Relaxed structures: Pnna GeAsSe(001) on F-43m AlSb(110)

3 cells of GeAsSe(001) on 6 of AlSb(110), with [010] along [1-1-1]; the film is strained by +4.8% and −1.1% in the plane and −1.4% along its normal. The learned potential PET-MAD placed the film on the substrate, for up to three pairs of terminations. DFT then relaxed up to 6 Å on each side of the interface, with the rest of the substrate held and the rest of the film rigid, and the same atoms of each slab alone.

The interface (66 Al, 48 As, 48 Ge, 66 Sb and 48 Se atoms), relaxed in r2SCAN+rVV10:
276
Lattice="8.7189 6.1652 0 -8.7189 12.3304 0 0 0 60.48" pbc="T T F"
Sb 2.175 1.735 7.363
Sb -2.184 7.9 7.363
Sb 2.175 7.9 7.363
Sb 6.535 7.9 7.363
Sb -2.184 14.065 7.363
Sb 2.175 14.065 7.363
Al -0.007 0.486 8.173
Al -4.366 6.652 8.173
Al -0.007 6.652 8.173
Al 4.353 6.652 8.173
Al -4.366 12.817 8.173
Al -0.007 12.817 8.173
Al 2.182 3.056 9.691
Al -2.177 9.221 9.691
Al 2.182 9.221 9.691
Al 6.542 9.221 9.691
Al -2.177 15.386 9.691
Al 2.182 15.386 9.691
Sb 0.002 4.606 9.829
Sb 4.361 4.606 9.829
Sb -4.357 10.772 9.829
Sb 0.002 10.772 9.829
Sb 4.361 10.772 9.829
Sb 0.002 16.937 9.829
Sb 2.181 1.571 11.944
Sb -2.178 7.736 11.944
Sb 2.181 7.736 11.944
Sb 6.541 7.736 11.944
Sb -2.178 13.901 11.944
Sb 2.181 13.901 11.944
Al -0.001 0.02 11.989
Al -4.36 6.186 11.989
Al -0.001 6.186 11.989
Al 4.359 6.186 11.989
Al -4.36 12.351 11.989
Al -0.001 12.351 11.989
Al -2.18 3.083 14.146
Al 2.18 3.083 14.146
Sb 0 4.624 14.146
Sb 4.359 4.624 14.146
Al -6.539 9.248 14.146
Al -2.18 9.248 14.146
Al 2.18 9.248 14.146
Sb -4.359 10.789 14.146
Sb 0 10.789 14.146
Sb 4.359 10.789 14.146
Al -2.18 15.413 14.146
Sb 0 16.954 14.146
Al 0 0 16.326
Sb 2.18 1.541 16.326
Al -4.359 6.165 16.326
Al 0 6.165 16.326
Al 4.359 6.165 16.326
Sb -2.18 7.707 16.326
Sb 2.18 7.707 16.326
Sb 6.539 7.706 16.326
Al -4.359 12.33 16.326
Al 0 12.33 16.326
Sb -2.18 13.872 16.326
Sb 2.18 13.872 16.326
Al -2.18 3.083 18.505
Al 2.18 3.083 18.505
Sb 0 4.624 18.505
Sb 4.359 4.624 18.505
Al -6.539 9.248 18.505
Al -2.18 9.248 18.505
Al 2.18 9.248 18.505
Sb -4.359 10.789 18.505
Sb 0 10.789 18.505
Sb 4.359 10.789 18.505
Al -2.18 15.413 18.505
Sb 0 16.954 18.505
Al 0 0 20.685
Sb 2.18 1.541 20.685
Al -4.359 6.165 20.685
Al 0 6.165 20.685
Al 4.359 6.165 20.685
Sb -2.18 7.707 20.685
Sb 2.18 7.707 20.685
Sb 6.539 7.706 20.685
Al -4.359 12.33 20.685
Al 0 12.33 20.685
Sb -2.18 13.872 20.685
Sb 2.18 13.872 20.685
Al -2.18 3.083 22.865
Al 2.18 3.083 22.865
Sb 0 4.624 22.865
Sb 4.359 4.624 22.865
Al -6.539 9.248 22.865
Al -2.18 9.248 22.865
Al 2.18 9.248 22.865
Sb -4.359 10.789 22.865
Sb 0 10.789 22.865
Sb 4.359 10.789 22.865
Al -2.18 15.413 22.865
Sb 0 16.954 22.865
Al -4.35 6.178 25.015
Sb -2.155 7.688 25.018
Sb 2.179 7.702 25.042
Al -0.003 12.335 25.013
Al -4.376 12.351 25.004
Sb -2.187 13.871 25.022
Sb 2.174 13.867 25.012
Sb 2.162 1.562 25.066
Al 0.017 6.132 25.084
Al 4.357 6.161 25.067
Al 8.706 6.165 25.06
Sb 6.54 7.72 25.068
Sb -4.363 10.701 27.114
Al -2.145 9.213 27.196
Al 2.223 9.215 27.24
Sb 0.026 10.75 27.172
Sb 4.397 10.752 27.163
Al -2.232 15.389 27.21
Al 2.133 15.386 27.195
Sb -0.049 16.926 27.25
Al -2.145 3.041 27.304
Al 2.144 3.065 27.292
Sb 0.002 4.646 27.338
Sb 4.328 4.618 27.273
Al -4.37 12.7 28.783
Al -0.029 12.782 28.83
Al -4.332 6.579 28.867
Al 8.58 6.336 29.273
Al 4.364 6.384 29.29
Al 0.102 6.525 29.267
Sb 2.111 1.563 29.518
Sb -2.143 7.92 29.514
Sb -2.251 14.058 29.517
Sb 2.184 14.057 29.484
Sb 6.502 7.894 29.609
Sb 2.284 7.976 29.567
Se 4.264 4.964 31.511
Se -0.55 17.406 31.723
As -0.011 3.331 31.754
As 0.346 5.763 31.849
Se 4.849 10.427 31.8
Se 1.095 10.043 32.102
As -5.127 13.869 32.334
As -3.069 7.699 32.598
As -5.653 11.46 32.563
Se -1.429 13.394 32.68
Se 2.113 14.158 32.749
As -2.434 10.078 32.763
Ge 6.148 5.459 33.006
Ge 2.571 5.982 33.016
Ge -2.095 3.345 33.15
Ge 3.102 10.004 33.355
Ge 1.651 2.576 33.505
Ge -1.145 6.659 33.734
Ge -7.829 11.388 33.733
Ge -0.3 10.165 34.037
Ge -3.263 14.13 34.039
Ge 0.3 13.833 34.218
Ge -4.891 7.416 34.304
As 5.86 7.512 34.405
Ge -4.107 10.811 34.397
As 3.432 7.804 34.494
Se 2.443 4.409 34.813
Se 0.591 1.058 35.007
Se -1.809 4.799 35.045
As -2.542 16.306 35.026
Se -0.023 8.104 35.252
As 3.051 11.468 35.39
As -0.113 15.974 35.407
As 0.628 11.856 35.682
Se -3.357 12.532 35.83
Se -4.934 9.191 35.913
Se -0.6 2.978 38.127
Se 1.096 6.293 38.136
Se -3.506 7.088 38.127
Se -1.81 10.403 38.136
Se -6.413 11.198 38.127
Se -4.716 14.513 38.136
As 7.289 5.498 38.369
As 4.841 5.83 38.378
As 4.383 9.608 38.369
As 1.935 9.94 38.378
As 1.477 13.718 38.369
As -0.971 14.05 38.378
Ge 0.241 4.636 39.592
Ge -2.666 8.746 39.592
Ge -5.572 12.856 39.592
Ge -0.62 1.244 39.773
Ge 4.012 3.922 39.776
Ge -3.527 5.354 39.773
Ge 1.106 8.032 39.776
Ge -6.433 9.464 39.773
Ge -1.8 12.142 39.776
Ge 4.608 7.723 39.967
Ge 1.702 11.833 39.967
Ge -1.205 15.943 39.967
As 1.445 1.369 41.185
As 1.948 3.798 41.182
As -1.461 5.479 41.185
As -0.959 7.908 41.182
As -4.367 9.589 41.185
As -3.865 12.018 41.182
Se 2.75 7.498 41.426
Se 6.463 7.948 41.432
Se -0.157 11.608 41.426
Se 3.556 12.058 41.432
Se -3.063 15.718 41.426
Se 0.65 16.168 41.432
Se 4.203 5.444 43.959
Se 7.913 5.894 43.961
Se 1.297 9.554 43.959
Se 5.007 10.004 43.961
Se -1.609 13.664 43.959
Se 2.1 14.114 43.961
As -0.011 3.427 44.211
As 0.494 5.861 44.204
As -2.917 7.537 44.211
As -2.413 9.971 44.204
As -5.824 11.648 44.211
As -5.319 14.081 44.204
Ge 6.056 5.669 45.424
Ge 3.149 9.779 45.424
Ge 0.243 13.889 45.424
Ge -2.077 3.305 45.624
Ge 2.558 5.97 45.614
Ge -4.984 7.415 45.624
Ge -0.348 10.08 45.614
Ge -7.89 11.525 45.624
Ge -3.254 14.191 45.614
Ge 1.697 2.584 45.797
Ge -1.209 6.695 45.797
Ge -4.116 10.805 45.797
As 5.827 7.558 47.016
As 3.379 7.883 47.01
As 2.921 11.668 47.016
As 0.473 11.993 47.01
As 0.015 15.778 47.016
As -2.433 16.103 47.01
Se 0.85 0.932 47.263
Se 2.544 4.237 47.262
Se -2.056 5.043 47.263
Se -0.362 8.347 47.262
Se -4.963 9.153 47.263
Se -3.269 12.457 47.262
Se -0.632 2.971 49.826
Se 1.135 6.304 49.831
Se -3.539 7.081 49.826
Se -1.772 10.414 49.831
Se -6.445 11.191 49.826
Se -4.678 14.524 49.831
As 7.283 5.501 50.134
As 4.831 5.836 50.133
As 4.377 9.611 50.134
As 1.925 9.946 50.133
As 1.471 13.722 50.134
As -0.981 14.056 50.133
Ge 0.247 4.636 51.256
Ge -2.659 8.746 51.256
Ge -5.565 12.856 51.256
Ge -0.632 1.261 51.5
Ge 4.031 3.909 51.501
Ge -3.538 5.371 51.5
Ge 1.125 8.019 51.501
Ge -6.444 9.481 51.5
Ge -1.781 12.129 51.501
Ge 4.606 7.725 51.727
Ge 1.699 11.835 51.727
Ge -1.207 15.945 51.727
As 1.46 1.375 52.858
As 1.94 3.786 52.858
As -1.446 5.486 52.858
As -0.966 7.896 52.858
As -4.352 9.596 52.858
As -3.872 12.007 52.858
Se 2.75 7.499 53.173
Se 6.461 7.945 53.173
Se -0.157 11.609 53.173
Se 3.554 12.055 53.173
Se -3.063 15.719 53.173
Se 0.648 16.165 53.173

The strained slab of Pnna GeAsSe(001) alone (48 As, 48 Ge and 48 Se atoms), relaxed in r2SCAN+rVV10:
144
Lattice="8.7189 6.1652 0 -8.7189 12.3304 0 0 0 34.56" pbc="T T F"
Se 4.211 5.426 6.806
Se 7.938 5.901 6.808
Se 1.306 9.536 6.805
Se 5.032 10.011 6.806
Se -1.6 13.645 6.805
Se 2.126 14.121 6.807
As 0.021 3.428 7.109
As 0.503 5.841 7.109
As -2.885 7.539 7.109
As -2.402 9.952 7.109
As -5.792 11.65 7.109
As -5.309 14.063 7.11
Ge 6.074 5.663 8.248
Ge 3.168 9.774 8.247
Ge 0.262 13.883 8.247
Ge -2.062 3.301 8.473
Ge 2.586 5.969 8.473
Ge -4.968 7.411 8.473
Ge -0.319 10.079 8.472
Ge -7.874 11.521 8.474
Ge -3.225 14.19 8.472
Ge 1.715 2.58 8.711
Ge -1.191 6.691 8.711
Ge -4.098 10.8 8.71
As 5.843 7.549 9.85
As 3.398 7.888 9.849
As 2.938 11.659 9.85
As 0.492 11.996 9.849
As 0.032 15.769 9.849
As -2.414 16.107 9.85
Se 0.841 0.906 10.138
Se 2.59 4.254 10.137
Se -2.066 5.016 10.136
Se -0.315 8.364 10.137
Se -4.972 9.126 10.136
Se -3.222 12.474 10.135
Se -0.584 2.978 12.71
Se 1.112 6.293 12.719
Se -3.491 7.088 12.71
Se -1.794 10.403 12.719
Se -6.397 11.198 12.71
Se -4.7 14.513 12.719
As 7.305 5.498 12.952
As 4.857 5.83 12.961
As 4.399 9.608 12.952
As 1.951 9.94 12.961
As 1.492 13.718 12.952
As -0.956 14.05 12.961
Ge 0.256 4.636 14.175
Ge -2.65 8.746 14.175
Ge -5.556 12.856 14.175
Ge -0.605 1.244 14.355
Ge 4.028 3.922 14.359
Ge -3.511 5.354 14.355
Ge 1.122 8.032 14.359
Ge -6.417 9.464 14.355
Ge -1.785 12.142 14.359
Ge 4.624 7.723 14.55
Ge 1.717 11.833 14.55
Ge -1.189 15.943 14.55
As 1.461 1.369 15.767
As 1.963 3.798 15.765
As -1.445 5.479 15.767
As -0.943 7.908 15.765
As -4.352 9.589 15.767
As -3.849 12.018 15.765
Se 2.765 7.498 16.009
Se 6.478 7.948 16.014
Se -0.141 11.608 16.009
Se 3.572 12.058 16.014
Se -3.047 15.718 16.009
Se 0.666 16.168 16.014
Se 4.219 5.444 18.541
Se 7.929 5.894 18.544
Se 1.313 9.554 18.541
Se 5.022 10.004 18.544
Se -1.594 13.664 18.541
Se 2.116 14.114 18.544
As 0.004 3.427 18.794
As 0.509 5.861 18.787
As -2.902 7.537 18.794
As -2.397 9.971 18.787
As -5.808 11.647 18.794
As -5.303 14.081 18.787
Ge 6.071 5.669 20.007
Ge 3.165 9.779 20.007
Ge 0.259 13.889 20.007
Ge -2.061 3.305 20.206
Ge 2.574 5.97 20.197
Ge -4.968 7.415 20.206
Ge -0.332 10.08 20.197
Ge -7.874 11.525 20.206
Ge -3.239 14.19 20.197
Ge 1.713 2.584 20.38
Ge -1.194 6.694 20.38
Ge -4.1 10.805 20.38
As 5.843 7.558 21.599
As 3.395 7.883 21.593
As 2.937 11.668 21.599
As 0.489 11.993 21.593
As 0.031 15.778 21.599
As -2.417 16.103 21.593
Se 0.866 0.932 21.846
Se 2.56 4.237 21.845
Se -2.041 5.042 21.846
Se -0.347 8.347 21.845
Se -4.947 9.153 21.846
Se -3.253 12.457 21.845
Se -0.617 2.971 24.409
Se 1.15 6.304 24.414
Se -3.523 7.081 24.409
Se -1.756 10.414 24.414
Se -6.429 11.191 24.409
Se -4.662 14.524 24.414
As 7.299 5.501 24.716
As 4.847 5.836 24.715
As 4.393 9.611 24.716
As 1.941 9.946 24.715
As 1.486 13.721 24.716
As -0.966 14.056 24.715
Ge 0.263 4.636 25.838
Ge -2.643 8.746 25.838
Ge -5.549 12.856 25.838
Ge -0.616 1.26 26.083
Ge 4.047 3.909 26.083
Ge -3.522 5.371 26.083
Ge 1.14 8.019 26.083
Ge -6.429 9.481 26.083
Ge -1.766 12.129 26.083
Ge 4.622 7.725 26.31
Ge 1.715 11.835 26.31
Ge -1.191 15.945 26.31
As 1.476 1.375 27.441
As 1.956 3.786 27.44
As -1.43 5.486 27.441
As -0.95 7.896 27.44
As -4.337 9.596 27.441
As -3.856 12.007 27.44
Se 2.765 7.499 27.756
Se 6.476 7.945 27.756
Se -0.141 11.609 27.756
Se 3.57 12.055 27.756
Se -3.047 15.719 27.756
Se 0.664 16.165 27.756
